Relaxed structures from a DFT study of P on Ge's site next to interstitial O in SiGe (F-43m); an ordered alloy

They can include metastable forms, forms that only their symmetry keeps from distorting, and reference structures, such as a clean host or a free molecule. Many lattices were held, and may come from another functional. Learned potentials proposed many of the starting structures, and made any amorphous part.

A supercell with the defect (107 Ge, 1 O, 1 P and 108 Si atoms, charge +1), relaxed in r2SCAN:
217
Lattice="-0.0001 0 -16.6403 16.6402 0 0.0001 0 -16.6402 0" pbc="T T T"
Ge 0.021 -16.632 -16.63
Ge 8.338 -13.883 -16.629
Ge 11.095 -11.088 -16.638
Ge 2.776 -8.316 -16.638
Ge 13.914 -2.737 -16.567
P 11.156 -16.495 -16.496
Si 6.931 -15.254 -15.255
Si 4.164 -12.479 -15.253
Si 9.707 -12.469 -15.252
Si 1.388 -9.703 -15.251
Si 6.934 -9.706 -15.254
Si 12.482 -9.703 -15.253
Si 4.164 -6.924 -15.253
Si 9.707 -6.93 -15.258
Si 15.253 -6.931 -15.255
Si 1.387 -4.157 -15.255
Si 12.481 -4.152 -15.263
Si 6.966 -4.135 -15.264
Si 4.163 -1.386 -15.254
Si 9.77 -1.343 -15.289
Si 1.399 -15.245 -15.246
Si 12.489 -15.177 -15.177
Si 15.257 -12.472 -15.24
Si 15.306 -1.367 -15.209
Ge 8.34 -16.63 -13.885
Ge 0.006 -13.863 -13.863
Ge 5.549 -13.864 -13.864
Ge 2.777 -11.092 -13.867
Ge 8.316 -11.091 -13.865
Ge 13.87 -11.085 -13.862
Ge 0.002 -8.316 -13.866
Ge 5.547 -8.318 -13.87
Ge 11.092 -8.319 -13.87
Ge 2.773 -5.545 -13.869
Ge 8.323 -5.544 -13.871
Ge 13.864 -5.546 -13.871
Ge 5.554 -2.774 -13.873
Ge 11.118 -2.758 -13.874
Ge 2.779 0.001 -13.865
Ge 13.876 0 -13.852
Ge 11.075 -13.821 -13.82
Ge 0.025 -2.774 -13.841
Si 4.164 -15.252 -12.48
Si 9.706 -15.252 -12.47
Si 15.258 -15.239 -12.472
Si 1.39 -12.476 -12.477
Si 6.934 -12.479 -12.48
Si 12.493 -12.459 -12.459
Si 4.161 -9.704 -12.481
Si 9.707 -9.706 -12.483
Si 15.256 -9.7 -12.477
Si 1.387 -6.93 -12.481
Si 6.933 -6.932 -12.484
Si 12.479 -6.932 -12.483
Si 4.163 -4.159 -12.486
Si 15.252 -4.159 -12.482
Si 9.705 -4.147 -12.494
Si 1.399 -1.381 -12.471
Si 6.947 -1.389 -12.495
Si 12.487 -1.381 -12.468
Ge 11.096 -16.638 -11.088
Ge 2.777 -13.867 -11.092
Ge 8.316 -13.866 -11.091
Ge 13.87 -13.862 -11.084
Ge 0.002 -11.091 -11.091
Ge 5.546 -11.094 -11.093
Ge 11.092 -11.088 -11.088
Ge 2.772 -8.32 -11.095
Ge 8.319 -8.323 -11.098
Ge 13.866 -8.316 -11.092
Ge 5.545 -5.549 -11.098
Ge 11.094 -5.541 -11.101
Ge 16.637 -5.548 -11.095
Ge 2.774 -2.775 -11.098
Ge 8.322 -2.772 -11.097
Ge 13.871 -2.775 -11.09
Ge 0.003 0 -11.09
Ge 5.555 0 -11.101
Si 6.933 -15.253 -9.707
Si 12.482 -15.252 -9.704
Si 1.388 -15.25 -9.704
Si 4.161 -12.48 -9.705
Si 9.707 -12.482 -9.708
Si 15.256 -12.476 -9.701
Si 1.387 -9.705 -9.706
Si 6.933 -9.708 -9.709
Si 12.481 -9.706 -9.707
Si 4.158 -6.934 -9.71
Si 9.705 -6.935 -9.718
Si 15.252 -6.931 -9.705
Si 1.385 -4.161 -9.713
Si 6.928 -4.161 -9.718
Si 12.479 -4.16 -9.708
Si 4.148 -1.384 -9.726
Si 9.706 -1.387 -9.708
Si 15.256 -1.387 -9.706
Ge 5.513 -2.78 -8.356
Ge 0.001 -13.867 -8.316
Ge 5.547 -13.871 -8.318
Ge 11.092 -13.87 -8.319
Ge 2.772 -11.097 -8.319
Ge 8.319 -11.098 -8.323
Ge 13.866 -11.092 -8.316
Ge 5.544 -8.323 -8.323
Ge 11.091 -8.327 -8.326
Ge 16.636 -8.322 -8.32
Ge 2.767 -5.551 -8.325
Ge 8.312 -5.557 -8.336
Ge 13.866 -5.544 -8.317
Ge 0.004 -2.774 -8.322
Ge 11.092 -2.776 -8.323
Ge 2.776 0 -8.316
Ge 8.317 -0.002 -8.323
Ge 13.871 -0.001 -8.321
Si 9.692 -4.171 -6.959
Si 6.877 -1.383 -6.988
Si 4.163 -15.252 -6.926
Si 9.706 -15.256 -6.932
Si 15.253 -15.255 -6.931
Si 1.386 -12.481 -6.931
Si 6.933 -12.483 -6.934
Si 12.478 -12.483 -6.933
Si 4.158 -9.709 -6.935
Si 9.705 -9.717 -6.937
Si 15.252 -9.706 -6.931
Si 1.382 -6.935 -6.936
Si 6.929 -6.938 -6.94
Si 12.479 -6.947 -6.948
Si 4.146 -4.162 -6.946
Si 15.257 -4.157 -6.932
Si 1.383 -1.386 -6.931
Si 12.48 -1.388 -6.941
Ge 2.767 -8.326 -5.551
Ge 8.312 -8.337 -5.558
Ge 5.522 -5.561 -5.562
Ge 11.071 -5.579 -5.578
Ge 8.222 -2.806 -5.644
Ge 11.093 -0.014 -5.55
Ge 2.771 -13.87 -5.544
Ge 8.322 -13.871 -5.545
Ge 13.864 -13.871 -5.546
Ge 5.545 -11.099 -5.549
Ge 11.094 -11.101 -5.541
Ge 16.637 -11.096 -5.546
Ge 13.866 -8.318 -5.543
Ge 0.001 -5.546 -5.545
Ge 2.771 -2.774 -5.549
Ge 13.868 -2.765 -5.548
Ge 5.555 -0.001 -5.539
Ge 16.632 -0.003 -5.538
Si 9.598 -1.421 -4.301
Si 1.386 -15.255 -4.157
Si 12.479 -15.261 -4.155
Si 4.162 -12.484 -4.161
Si 15.251 -12.482 -4.159
Si 1.385 -9.711 -4.161
Si 6.928 -9.717 -4.162
Si 12.479 -9.708 -4.161
Si 9.692 -6.96 -4.172
Si 4.146 -6.944 -4.165
Si 15.257 -6.932 -4.156
Si 1.387 -4.16 -4.16
Si 6.899 -4.18 -4.181
Si 12.502 -4.214 -4.214
Si 4.159 -1.387 -4.162
Si 6.963 -15.262 -4.137
Si 9.704 -12.492 -4.149
Si 15.241 -1.385 -4.133
Ge 10.783 -3.053 -3.053
Ge 5.552 -13.873 -2.774
Ge 11.116 -13.873 -2.757
Ge 0.02 -13.847 -2.773
Ge 2.772 -11.099 -2.774
Ge 8.322 -11.097 -2.772
Ge 13.871 -11.091 -2.774
Ge 5.511 -8.357 -2.782
Ge 0.004 -8.322 -2.773
Ge 11.092 -8.324 -2.775
Ge 2.772 -5.55 -2.773
Ge 8.221 -5.646 -2.807
Ge 13.868 -5.548 -2.764
Ge 0.005 -2.77 -2.77
Ge 5.544 -2.779 -2.779
Ge 2.778 0 -2.773
Ge 8.363 -0.048 -2.758
Ge 13.904 -16.574 -2.738
O 11.335 -1.85 -1.811
Si 4.162 -15.253 -1.387
Si 15.299 -15.215 -1.367
Si 1.395 -12.473 -1.382
Si 6.946 -12.493 -1.39
Si 12.487 -12.468 -1.382
Si 4.146 -9.725 -1.384
Si 9.705 -9.707 -1.388
Si 15.256 -9.706 -1.387
Si 6.874 -6.989 -1.386
Si 1.383 -6.93 -1.387
Si 12.48 -6.94 -1.389
Si 9.596 -4.302 -1.426
Si 4.159 -4.162 -1.388
Si 15.242 -4.132 -1.385
Si 1.392 -1.384 -1.385
Si 6.93 -1.392 -1.394
Si 9.767 -15.287 -1.343
Si 12.6 -1.142 -1.135
Ge 2.779 -13.864 0.002
Ge 13.873 -13.853 0.001
Ge 0.003 -11.091 0.002
Ge 5.555 -11.101 0.001
Ge 8.317 -8.322 -0.002
Ge 13.871 -8.321 0
Ge 5.556 -5.538 0
Ge 11.093 -5.548 -0.014
Ge 16.633 -5.538 -0.001
Ge 2.778 -2.773 0.001
Ge 8.365 -2.757 -0.049
Ge 5.55 -0.002 -0.002
